Relaxed structures from a DFT study of the ligand transfer O* + COCl2 → O-COCl* + Cl*, which hands Cl to a top Hf atom (originally bonded to 5 O) on bare amorphous HfO2

They can include metastable forms and reference structures, such as a clean host or a free molecule. Learned potentials proposed many of the starting structures, and made any amorphous part.

A slab (CCl2H6Hf28O60), relaxed in r2SCAN+rVV10 with the first 49 atoms held:
97
Lattice="11.0452 0 0 -0.3012 10.8186 0 0 0 27.5" pbc="T T F"
H 3.936 6.808 6
O 4.147 7.473 6.655
H 0.503 1.544 7.021
H 2.618 3.776 7.005
O 1.034 0.885 7.479
O 1.971 3.436 7.627
H 6.892 8.544 7.691
O 1.544 9.102 7.869
O 9.528 8.735 8.066
Hf 3.057 7.979 8.209
H 4.377 10.627 8.22
O 2.018 6.307 8.3
O 4.565 9.685 8.312
O 6.901 8.257 8.61
Hf -0.088 9.996 8.559
O 10.165 4.413 8.75
Hf 2.333 1.742 8.914
O 4.261 1.958 8.916
Hf 1.026 4.792 8.981
H 6.879 6.044 8.958
O 9.872 0.572 9.287
O 6.962 5.309 9.578
O 7.571 2.533 9.751
Hf 8.725 8.243 9.782
O 1.72 0.124 9.932
Hf 5.617 9.168 10.042
O 1.548 3.061 10.13
Hf 8.717 4.309 10.109
O 3.958 7.954 10.117
Hf 5.618 2.347 10.356
O 9.403 6.454 10.389
O 10.53 9.066 10.431
O 5.564 0.263 10.567
Hf 8.797 1.012 10.78
O 7.66 9.826 10.836
O 0.983 5.385 10.872
O 5.046 4.194 10.951
O 6.887 7.56 10.973
O 9.74 2.813 11.215
Hf 6.206 5.764 11.69
O 1.466 8.172 11.661
Hf 0.733 10.249 11.7
Hf -0.152 6.857 11.828
Hf 0.517 3.438 11.92
O 7.726 4.499 11.956
O 4.279 2.079 12.061
O 6.846 1.814 12.203
Hf 3.387 7.977 12.179
O 5.192 9.052 12.168
O 9.948 0.186 12.289
O 4.156 6.129 12.331
O 0.992 1.499 12.378
O 2.826 10.185 12.477
Hf 5.092 0.277 12.628
O 10.303 5.055 12.609
Hf 3.993 3.956 12.736
Hf 7.379 8.726 12.751
O 9.419 8.086 12.855
O 2.02 4.138 13.16
O 6.759 6.893 13.415
Hf 7.435 3.098 13.632
O 5.745 4.427 13.631
O 6.666 10.447 13.573
O 0.476 9.93 13.77
O 0.498 6.823 13.927
Hf 10.75 1.043 14.029
O -0.069 3.137 14.189
O 3.061 8.13 14.27
O 8.755 1.666 14.405
O 4.445 0.241 14.513
O 3.79 2.881 14.555
Hf 10.344 5.135 14.595
O 8.36 4.707 14.706
Hf 10.245 8.576 14.805
Hf 2.305 10.175 14.93
Hf 1.918 3.326 15.032
O 7.898 8.67 14.955
O 1.534 1.279 15.12
O 6.298 2.476 15.191
Hf 7.54 6.531 15.204
Hf 7.626 10.792 15.266
O 3.37 5.236 15.358
Hf 2.014 6.816 15.357
O 9.658 10.449 15.442
O 9.548 6.783 15.636
Hf 5.072 4.169 15.748
O 0.89 4.973 15.844
O 0.988 8.525 15.898
Hf 4.891 1.109 16.29
O 6.202 5.745 16.349
O 6.598 0.139 16.687
O 3.069 10.688 16.687
O 4.491 2.895 17.132
O 3.067 7.117 17.324
Cl 5.181 8.531 17.651
C 4.055 7.306 17.986
Cl 4.389 6.355 19.369

A slab (CCl2H6Hf28O60), relaxed in r2SCAN+rVV10 with the first 49 atoms held:
97
Lattice="11.0452 0 0 -0.3012 10.8186 0 0 0 27.5" pbc="T T F"
H 3.936 6.808 6
O 4.147 7.473 6.655
H 0.503 1.544 7.021
H 2.618 3.776 7.005
O 1.034 0.885 7.479
O 1.971 3.436 7.627
H 6.892 8.544 7.691
O 1.544 9.102 7.869
O 9.528 8.735 8.066
Hf 3.057 7.979 8.209
H 4.377 10.627 8.22
O 2.018 6.307 8.3
O 4.565 9.685 8.312
O 6.901 8.257 8.61
Hf -0.088 9.996 8.559
O 10.165 4.413 8.75
Hf 2.333 1.742 8.914
O 4.261 1.958 8.916
Hf 1.026 4.792 8.981
H 6.879 6.044 8.958
O 9.872 0.572 9.287
O 6.962 5.309 9.578
O 7.571 2.533 9.751
Hf 8.725 8.243 9.782
O 1.72 0.124 9.932
Hf 5.617 9.168 10.042
O 1.548 3.061 10.13
Hf 8.717 4.309 10.109
O 3.958 7.954 10.117
Hf 5.618 2.347 10.356
O 9.403 6.454 10.389
O 10.53 9.066 10.431
O 5.564 0.263 10.567
Hf 8.797 1.012 10.78
O 7.66 9.826 10.836
O 0.983 5.385 10.872
O 5.046 4.194 10.951
O 6.887 7.56 10.973
O 9.74 2.813 11.215
Hf 6.206 5.764 11.69
O 1.466 8.172 11.661
Hf 0.733 10.249 11.7
Hf -0.152 6.857 11.828
Hf 0.517 3.438 11.92
O 7.726 4.499 11.956
O 4.279 2.079 12.061
O 6.846 1.814 12.203
Hf 3.387 7.977 12.179
O 5.192 9.052 12.168
O 9.944 0.168 12.288
O 4.137 6.121 12.344
O 0.979 1.494 12.365
O 2.83 10.196 12.489
Hf 5.109 0.277 12.627
O 10.294 5.044 12.589
Hf 3.975 3.948 12.748
Hf 7.381 8.723 12.748
O 9.418 8.077 12.854
O 2.008 4.153 13.199
O 6.749 6.898 13.414
Hf 7.416 3.092 13.646
O 6.664 10.436 13.58
O 5.722 4.435 13.654
O 0.484 9.894 13.771
O 0.491 6.826 13.884
Hf 10.739 1.023 14.016
O 10.957 3.116 14.208
O 3.064 8.149 14.255
O 8.747 1.651 14.401
O 4.451 0.309 14.506
O 3.752 2.971 14.639
Hf 10.323 5.118 14.567
O 8.349 4.694 14.7
Hf 10.248 8.566 14.804
O 7.927 8.666 14.943
Hf 2.344 10.2 14.908
O 1.535 1.233 15.058
Hf 1.861 3.279 15.114
O 6.278 2.468 15.178
Hf 7.551 6.532 15.198
Hf 1.981 6.802 15.278
Hf 7.644 10.772 15.269
O 9.68 10.44 15.45
O 3.406 5.364 15.623
O 9.557 6.769 15.617
Hf 5.076 4.214 15.807
O 0.862 5.013 15.792
O 1.011 8.444 15.936
Hf 4.956 1.107 16.312
O 6.268 5.742 16.377
O 6.636 0.128 16.691
O 3.1 10.703 16.674
O 4.664 2.89 17.222
O 1.876 2.887 17.341
C 2.39 3.151 18.394
Cl 2.729 4.753 18.909
Cl 2.66 1.962 19.588

A slab (CCl2H6Hf28O60), relaxed in r2SCAN+rVV10 with the first 49 atoms held:
97
Lattice="11.0452 0 0 -0.3012 10.8186 0 0 0 27.5" pbc="T T F"
H 3.936 6.808 6
O 4.147 7.473 6.655
H 0.503 1.544 7.021
H 2.618 3.776 7.005
O 1.034 0.885 7.479
O 1.971 3.436 7.627
H 6.892 8.544 7.691
O 1.544 9.102 7.869
O 9.528 8.735 8.066
Hf 3.057 7.979 8.209
H 4.377 10.627 8.22
O 2.018 6.307 8.3
O 4.565 9.685 8.312
O 6.901 8.257 8.61
Hf -0.088 9.996 8.559
O 10.165 4.413 8.75
Hf 2.333 1.742 8.914
O 4.261 1.958 8.916
Hf 1.026 4.792 8.981
H 6.879 6.044 8.958
O 9.872 0.572 9.287
O 6.962 5.309 9.578
O 7.571 2.533 9.751
Hf 8.725 8.243 9.782
O 1.72 0.124 9.932
Hf 5.617 9.168 10.042
O 1.548 3.061 10.13
Hf 8.717 4.309 10.109
O 3.958 7.954 10.117
Hf 5.618 2.347 10.356
O 9.403 6.454 10.389
O 10.53 9.066 10.431
O 5.564 0.263 10.567
Hf 8.797 1.012 10.78
O 7.66 9.826 10.836
O 0.983 5.385 10.872
O 5.046 4.194 10.951
O 6.887 7.56 10.973
O 9.74 2.813 11.215
Hf 6.206 5.764 11.69
O 1.466 8.172 11.661
Hf 0.733 10.249 11.7
Hf -0.152 6.857 11.828
Hf 0.517 3.438 11.92
O 7.726 4.499 11.956
O 4.279 2.079 12.061
O 6.846 1.814 12.203
Hf 3.387 7.977 12.179
O 5.192 9.052 12.168
O 9.943 0.166 12.289
O 4.137 6.122 12.342
O 0.975 1.494 12.361
O 2.828 10.199 12.491
Hf 5.107 0.279 12.63
O 10.296 5.046 12.592
Hf 7.379 8.723 12.747
Hf 3.977 3.948 12.75
O 9.42 8.078 12.852
O 2.009 4.15 13.199
O 6.748 6.898 13.413
Hf 7.416 3.093 13.643
O 6.665 10.439 13.574
O 5.724 4.436 13.652
O 0.484 9.898 13.771
O 0.491 6.828 13.89
Hf 10.739 1.027 14.012
O -0.085 3.118 14.211
O 3.061 8.148 14.257
O 8.751 1.654 14.401
O 4.461 0.277 14.515
O 3.756 2.965 14.636
Hf 10.324 5.117 14.572
O 8.35 4.694 14.703
Hf 10.243 8.565 14.797
O 7.928 8.668 14.938
Hf 2.339 10.202 14.906
O 1.539 1.238 15.044
Hf 1.867 3.289 15.119
O 6.277 2.455 15.162
Hf 7.549 6.53 15.197
Hf 1.978 6.806 15.286
Hf 7.64 10.776 15.264
O 9.677 10.439 15.451
O 3.391 5.356 15.615
O 9.556 6.772 15.617
Hf 5.068 4.214 15.815
O 0.86 5.013 15.802
O 1.01 8.46 15.938
Hf 4.964 1.121 16.31
O 6.265 5.746 16.374
O 6.643 0.132 16.696
O 3.056 10.766 16.682
O 4.683 2.886 17.208
O 1.78 2.807 17.339
Cl 0.383 0.774 18.045
C 1.63 1.932 18.151
Cl 2.601 1.813 19.545

A slab (CCl2H6Hf28O60), relaxed in r2SCAN+rVV10 with the first 49 atoms held:
97
Lattice="11.0452 0 0 -0.3012 10.8186 0 0 0 27.5" pbc="T T F"
H 3.936 6.808 6
O 4.147 7.473 6.655
H 0.503 1.544 7.021
H 2.618 3.776 7.005
O 1.034 0.885 7.479
O 1.971 3.436 7.627
H 6.892 8.544 7.691
O 1.544 9.102 7.869
O 9.528 8.735 8.066
Hf 3.057 7.979 8.209
H 4.377 10.627 8.22
O 2.018 6.307 8.3
O 4.565 9.685 8.312
O 6.901 8.257 8.61
Hf -0.088 9.996 8.559
O 10.165 4.413 8.75
Hf 2.333 1.742 8.914
O 4.261 1.958 8.916
Hf 1.026 4.792 8.981
H 6.879 6.044 8.958
O 9.872 0.572 9.287
O 6.962 5.309 9.578
O 7.571 2.533 9.751
Hf 8.725 8.243 9.782
O 1.72 0.124 9.932
Hf 5.617 9.168 10.042
O 1.548 3.061 10.13
Hf 8.717 4.309 10.109
O 3.958 7.954 10.117
Hf 5.618 2.347 10.356
O 9.403 6.454 10.389
O 10.53 9.066 10.431
O 5.564 0.263 10.567
Hf 8.797 1.012 10.78
O 7.66 9.826 10.836
O 0.983 5.385 10.872
O 5.046 4.194 10.951
O 6.887 7.56 10.973
O 9.74 2.813 11.215
Hf 6.206 5.764 11.69
O 1.466 8.172 11.661
Hf 0.733 10.249 11.7
Hf -0.152 6.857 11.828
Hf 0.517 3.438 11.92
O 7.726 4.499 11.956
O 4.279 2.079 12.061
O 6.846 1.814 12.203
Hf 3.387 7.977 12.179
O 5.192 9.052 12.168
O 9.939 0.184 12.294
O 4.167 6.147 12.292
O 0.987 1.484 12.374
O 10.323 5.045 12.62
O 2.809 10.204 12.582
Hf 5.128 0.3 12.671
Hf 3.992 3.981 12.743
Hf 7.389 8.72 12.743
O 9.424 8.082 12.838
O 2.02 4.065 13.141
O 6.777 6.896 13.413
Hf 7.459 3.143 13.626
O 5.777 4.445 13.605
O 6.672 10.441 13.579
O 0.472 9.92 13.716
O 0.494 6.835 13.94
Hf 10.754 1.05 14.025
O -0.043 3.116 14.22
O 3.076 8.137 14.247
O 8.741 1.664 14.394
O 3.849 2.848 14.505
O 4.462 0.212 14.616
Hf 10.424 5.141 14.611
O 8.422 4.716 14.678
Hf 2.264 10.07 14.739
Hf 10.28 8.541 14.798
O 7.952 8.659 14.94
Hf 1.982 3.256 15.025
O 3.442 5.297 14.993
O 1.581 1.222 15.106
Hf 7.606 6.539 15.193
O 6.32 2.644 15.283
Hf 7.695 10.759 15.253
O 9.722 10.448 15.426
Hf 2.114 6.783 15.454
Hf 5.052 4.338 15.708
O 9.608 6.774 15.671
O 1.008 4.942 15.819
O 1.043 8.621 15.799
Hf 5.031 1.318 16.245
O 6.271 5.795 16.336
O 6.695 0.301 16.62
O 2.97 10.612 16.767
O 4.28 3.052 16.988
Cl 3.1 7.006 17.609
C 3.203 10.774 18.015
O 4.471 0.624 18.38
Cl 2.111 10.085 19.145

A slab (CCl2H6Hf28O60), relaxed in r2SCAN+rVV10 with the first 49 atoms held:
97
Lattice="11.0452 0 0 -0.3012 10.8186 0 0 0 27.5" pbc="T T F"
H 3.936 6.808 6
O 4.147 7.473 6.655
H 0.503 1.544 7.021
H 2.618 3.776 7.005
O 1.034 0.885 7.479
O 1.971 3.436 7.627
H 6.892 8.544 7.691
O 1.544 9.102 7.869
O 9.528 8.735 8.066
Hf 3.057 7.979 8.209
H 4.377 10.627 8.22
O 2.018 6.307 8.3
O 4.565 9.685 8.312
O 6.901 8.257 8.61
Hf -0.088 9.996 8.559
O 10.165 4.413 8.75
Hf 2.333 1.742 8.914
O 4.261 1.958 8.916
Hf 1.026 4.792 8.981
H 6.879 6.044 8.958
O 9.872 0.572 9.287
O 6.962 5.309 9.578
O 7.571 2.533 9.751
Hf 8.725 8.243 9.782
O 1.72 0.124 9.932
Hf 5.617 9.168 10.042
O 1.548 3.061 10.13
Hf 8.717 4.309 10.109
O 3.958 7.954 10.117
Hf 5.618 2.347 10.356
O 9.403 6.454 10.389
O 10.53 9.066 10.431
O 5.564 0.263 10.567
Hf 8.797 1.012 10.78
O 7.66 9.826 10.836
O 0.983 5.385 10.872
O 5.046 4.194 10.951
O 6.887 7.56 10.973
O 9.74 2.813 11.215
Hf 6.206 5.764 11.69
O 1.466 8.172 11.661
Hf 0.733 10.249 11.7
Hf -0.152 6.857 11.828
Hf 0.517 3.438 11.92
O 7.726 4.499 11.956
O 4.279 2.079 12.061
O 6.846 1.814 12.203
Hf 3.387 7.977 12.179
O 5.192 9.052 12.168
O 9.943 0.187 12.289
O 4.168 6.143 12.302
O 0.993 1.487 12.373
O 10.321 5.048 12.618
O 2.812 10.202 12.58
Hf 5.133 0.3 12.674
Hf 3.996 3.975 12.747
Hf 7.389 8.719 12.746
O 9.423 8.084 12.838
O 2.024 4.079 13.138
O 6.777 6.893 13.413
Hf 7.466 3.135 13.62
O 5.777 4.436 13.614
O 6.675 10.443 13.581
O 0.467 9.923 13.711
O 0.491 6.84 13.944
Hf 10.755 1.049 14.024
O -0.047 3.121 14.205
O 3.077 8.129 14.246
O 8.75 1.662 14.392
O 3.834 2.853 14.526
O 4.463 0.21 14.616
Hf 10.417 5.148 14.61
O 8.417 4.714 14.681
Hf 2.263 10.071 14.731
Hf 10.281 8.542 14.8
O 7.946 8.661 14.94
Hf 1.962 3.265 15.014
O 1.573 1.225 15.108
O 3.441 5.282 15.06
O 6.314 2.581 15.241
Hf 7.599 6.537 15.196
Hf 7.698 10.761 15.257
O 9.719 10.447 15.421
Hf 2.117 6.788 15.467
Hf 5.066 4.301 15.716
O 9.6 6.777 15.67
O 0.994 4.945 15.821
O 1.048 8.637 15.79
Hf 5.053 1.275 16.265
O 6.27 5.774 16.335
O 6.714 0.278 16.654
O 3.045 10.64 16.752
O 4.392 3.005 17.039
Cl 3.071 7.087 17.621
C 2.699 10.565 17.994
O 1.745 10.183 18.561
Cl 4.44 0.489 18.935

A slab (CCl2H6Hf28O60), relaxed in r2SCAN+rVV10 with the first 49 atoms held:
97
Lattice="11.0452 0 0 -0.3012 10.8186 0 0 0 27.5" pbc="T T F"
H 3.936 6.808 6
O 4.147 7.473 6.655
H 0.503 1.544 7.021
H 2.618 3.776 7.005
O 1.034 0.885 7.479
O 1.971 3.436 7.627
H 6.892 8.544 7.691
O 1.544 9.102 7.869
O 9.528 8.735 8.066
Hf 3.057 7.979 8.209
H 4.377 10.627 8.22
O 2.018 6.307 8.3
O 4.565 9.685 8.312
O 6.901 8.257 8.61
Hf -0.088 9.996 8.559
O 10.165 4.413 8.75
Hf 2.333 1.742 8.914
O 4.261 1.958 8.916
Hf 1.026 4.792 8.981
H 6.879 6.044 8.958
O 9.872 0.572 9.287
O 6.962 5.309 9.578
O 7.571 2.533 9.751
Hf 8.725 8.243 9.782
O 1.72 0.124 9.932
Hf 5.617 9.168 10.042
O 1.548 3.061 10.13
Hf 8.717 4.309 10.109
O 3.958 7.954 10.117
Hf 5.618 2.347 10.356
O 9.403 6.454 10.389
O 10.53 9.066 10.431
O 5.564 0.263 10.567
Hf 8.797 1.012 10.78
O 7.66 9.826 10.836
O 0.983 5.385 10.872
O 5.046 4.194 10.951
O 6.887 7.56 10.973
O 9.74 2.813 11.215
Hf 6.206 5.764 11.69
O 1.466 8.172 11.661
Hf 0.733 10.249 11.7
Hf -0.152 6.857 11.828
Hf 0.517 3.438 11.92
O 7.726 4.499 11.956
O 4.279 2.079 12.061
O 6.846 1.814 12.203
Hf 3.387 7.977 12.179
O 5.192 9.052 12.168
O 9.898 0.19 12.324
O 4.171 6.156 12.256
O 0.954 1.471 12.379
Hf 5.121 0.301 12.646
O 10.334 5.034 12.629
O 2.796 10.208 12.568
Hf 3.959 3.998 12.723
Hf 7.391 8.726 12.741
O 9.425 8.08 12.841
O 2.003 3.993 13.171
O 6.786 6.899 13.409
Hf 7.424 3.172 13.646
O 5.763 4.473 13.603
O 6.656 10.436 13.582
O 0.461 9.917 13.719
O 0.499 6.829 13.929
Hf 10.738 1.062 14.044
O 3.083 8.153 14.235
O -0.052 3.096 14.309
O 8.681 1.672 14.422
O 3.915 2.823 14.419
O 4.442 0.222 14.588
Hf 10.454 5.109 14.619
O 8.432 4.714 14.67
Hf 2.256 10.061 14.728
O 3.442 5.354 14.798
Hf 10.268 8.542 14.797
O 7.954 8.655 14.945
O 1.617 1.201 15.114
Hf 2.081 3.218 15.133
Hf 7.621 6.538 15.184
Hf 7.659 10.761 15.258
O 6.273 2.797 15.411
Hf 2.106 6.787 15.422
O 9.707 10.452 15.433
Hf 4.967 4.452 15.67
O 9.621 6.765 15.668
O 1.063 4.958 15.815
O 1.048 8.602 15.799
Hf 4.919 1.428 16.119
O 6.252 5.833 16.321
O 6.57 0.368 16.519
O 3.778 3.167 16.74
O 2.993 10.536 16.765
Cl 3.241 6.875 17.529
C 3.532 0.029 17.973
O 4.38 0.886 18.253
Cl 2.338 10.062 19.212

A slab (CCl2H6Hf28O60), relaxed in r2SCAN+rVV10 with the first 49 atoms held:
97
Lattice="11.0452 0 0 -0.3012 10.8186 0 0 0 27.5" pbc="T T F"
H 3.936 6.808 6
O 4.147 7.473 6.655
H 0.503 1.544 7.021
H 2.618 3.776 7.005
O 1.034 0.885 7.479
O 1.971 3.436 7.627
H 6.892 8.544 7.691
O 1.544 9.102 7.869
O 9.528 8.735 8.066
Hf 3.057 7.979 8.209
H 4.377 10.627 8.22
O 2.018 6.307 8.3
O 4.565 9.685 8.312
O 6.901 8.257 8.61
Hf -0.088 9.996 8.559
O 10.165 4.413 8.75
Hf 2.333 1.742 8.914
O 4.261 1.958 8.916
Hf 1.026 4.792 8.981
H 6.879 6.044 8.958
O 9.872 0.572 9.287
O 6.962 5.309 9.578
O 7.571 2.533 9.751
Hf 8.725 8.243 9.782
O 1.72 0.124 9.932
Hf 5.617 9.168 10.042
O 1.548 3.061 10.13
Hf 8.717 4.309 10.109
O 3.958 7.954 10.117
Hf 5.618 2.347 10.356
O 9.403 6.454 10.389
O 10.53 9.066 10.431
O 5.564 0.263 10.567
Hf 8.797 1.012 10.78
O 7.66 9.826 10.836
O 0.983 5.385 10.872
O 5.046 4.194 10.951
O 6.887 7.56 10.973
O 9.74 2.813 11.215
Hf 6.206 5.764 11.69
O 1.466 8.172 11.661
Hf 0.733 10.249 11.7
Hf -0.152 6.857 11.828
Hf 0.517 3.438 11.92
O 7.726 4.499 11.956
O 4.279 2.079 12.061
O 6.846 1.814 12.203
Hf 3.387 7.977 12.179
O 5.192 9.052 12.168
O 9.905 0.167 12.293
O 0.953 1.471 12.34
O 4.16 6.135 12.298
O 10.336 5.04 12.627
O 2.801 10.211 12.572
Hf 5.144 0.3 12.688
Hf 7.397 8.73 12.742
Hf 4.007 3.969 12.788
O 9.413 8.062 12.844
O 2.047 4.011 13.162
O 6.779 6.911 13.408
Hf 7.523 3.153 13.584
O 5.798 4.457 13.608
O 6.657 10.445 13.604
O 0.437 9.88 13.67
O 0.502 6.854 13.944
Hf 10.734 1.032 14
O 3.081 8.123 14.219
O -0.051 3.099 14.25
O 8.752 1.65 14.382
Hf 10.444 5.155 14.618
O 4.423 0.161 14.671
O 3.863 2.848 14.696
O 8.438 4.738 14.681
Hf 2.25 10.071 14.65
Hf 10.3 8.548 14.808
O 7.966 8.681 14.939
O 1.579 1.125 14.987
Hf 1.93 3.189 15.121
O 3.511 5.337 15.082
O 6.386 2.628 15.156
Hf 7.647 6.577 15.177
Hf 7.693 10.771 15.272
O 9.725 10.455 15.431
Hf 2.149 6.78 15.463
Hf 5.16 4.403 15.738
O 9.638 6.791 15.686
O 1.026 4.972 15.796
O 1.084 8.692 15.782
Hf 5.11 1.444 16.179
O 6.319 5.894 16.351
O 6.677 0.318 16.641
O 3.291 0.748 17.186
O 1.986 2.571 17.204
O 4.842 3.135 17.182
Cl 3.043 7.146 17.63
C 2.378 1.479 17.651
Cl 1.565 0.873 19.06
